Relaxed surfaces of Ti2Mo14NiS31 (P1)

Miller indices refer to the conventional cell with roughly a = 12.8 Å, b = 12.8 Å, c = 6.6 Å, alpha = 104.0°, beta = 90.0°, gamma = 120.0°. A slab's termination, or an adsorbate's site, needn't be the most stable one. Unless it was free, the lattice is the bulk crystal's, which may come from another functional.

A (001) slab with H added as an adsorbate (HMo28Ni2S62Ti4), relaxed in RPBE with the first 48 atoms held:
97
Lattice="12.7794 0 0 -6.3266 11.1159 0 0 0 24.295" pbc="T T F"
S 0.208 1.785 6.098
S 3.321 1.823 6.142
S 6.469 1.835 6.106
S 9.693 1.793 6.1
S -1.462 4.604 6.081
S 1.756 4.595 6.108
S 4.926 4.593 6.13
S 8.121 4.601 6.12
S 3.361 7.328 6.107
S -3.111 7.435 6.1
S 0.148 7.382 6.082
S 5.133 10.108 6.083
S -1.532 10.183 6.086
S 1.755 10.169 6.113
Ni -5.285 10.48 6.132
S 6.549 7.346 6.153
Mo -1.469 6.469 7.64
Mo 0.113 9.247 7.638
Mo 4.887 0.889 7.685
Mo 8.054 0.914 7.656
Ti 11.362 0.892 7.65
Mo 0.138 3.698 7.654
Mo 3.335 3.672 7.708
Mo 6.517 3.665 7.687
Mo 9.733 3.662 7.654
Mo 1.733 6.433 7.666
Mo 4.951 6.421 7.714
Mo 8.132 6.45 7.7
Ti 3.38 9.133 7.675
Mo -3.107 9.273 7.659
Mo 1.781 0.979 7.778
Mo 6.521 9.075 7.818
S 6.496 1.816 9.242
S 9.691 1.795 9.203
S 0.137 1.86 9.25
S -1.46 4.621 9.213
S 1.715 4.608 9.243
S 8.15 4.573 9.237
S -3.038 7.424 9.224
S 0.13 7.394 9.2
S -1.487 10.134 9.224
S 1.725 10.159 9.187
S 4.953 10.156 9.238
S 3.371 1.84 9.325
S 4.937 4.579 9.273
S 3.317 7.351 9.255
S -4.639 10.181 9.266
S 6.546 7.272 9.355
S 0.116 5.47 14.242
S 3.313 5.456 14.245
S 1.718 8.246 14.237
S 4.924 8.19 14.222
Ni -3.153 11.086 14.185
S -1.526 2.686 14.266
S 1.77 2.657 14.27
S 4.877 2.655 14.28
S 8.025 2.708 14.251
S -3.081 5.485 14.263
S 6.504 5.464 14.252
S -4.621 8.256 14.268
S -1.505 8.3 14.275
S 0.057 11.033 14.261
S 3.305 11.05 14.256
S -6.173 11.022 14.409
Mo 6.457 1.754 15.842
Mo 9.607 1.799 15.801
Ti 0.162 1.863 15.834
Mo 4.905 4.538 15.826
Mo 8.088 4.546 15.821
Mo -1.482 4.552 15.815
Mo 1.711 4.555 15.815
Mo -3.066 7.327 15.847
Mo 0.12 7.323 15.81
Mo 3.307 7.301 15.804
Mo 6.539 7.305 15.824
Ti 4.884 9.962 15.794
Mo 1.701 10.104 15.803
Mo 3.336 1.793 15.906
Mo -4.566 10.002 15.906
Mo -1.467 10.108 15.874
S -6.232 11.009 17.303
S 3.306 11.045 17.339
S 1.732 2.733 17.436
S 4.917 2.718 17.446
S 8.054 2.707 17.391
S 11.235 2.693 17.367
S -3.075 5.459 17.389
S 0.119 5.479 17.38
S 3.305 5.473 17.379
S 6.502 5.467 17.391
S -1.446 8.246 17.416
S 1.725 8.249 17.365
S 4.908 8.202 17.395
S -3.024 11.034 17.44
S 0.143 11.013 17.418
S -4.657 8.189 17.455
H -6.176 10.957 18.662
